Relaxed crystal structures

Ra2ZrS4 (I4/mmm), relaxed in r2SCAN:
{"group": "I4/mmm", "cell": {"a": 5.02, "c": 16.229}, "sites": [["Ra", "4e", 0, 0, 0.3578], ["Zr", "2a", 0, 0, 0], ["S", "4c", 0, 0.5, 0], ["S", "4e", 0, 0, 0.1598]]}

Ra2ZrS4 (Pnma), relaxed in r2SCAN:
{"group": "Pnma", "cell": {"a": 9.42, "b": 7.221, "c": 13.103}, "sites": [["Ra", "4c", 0.6278, 0.25, 0.4313], ["Ra", "4c", -0.0193, 0.25, 0.6813], ["Zr", "4c", 0.2202, 0.25, 0.4266], ["S", "4c", 0.9667, 0.25, 0.4168], ["S", "4c", 0.3128, 0.25, 0.5971], ["S", "8d", 0.3279, 0.9881, 0.349]]}
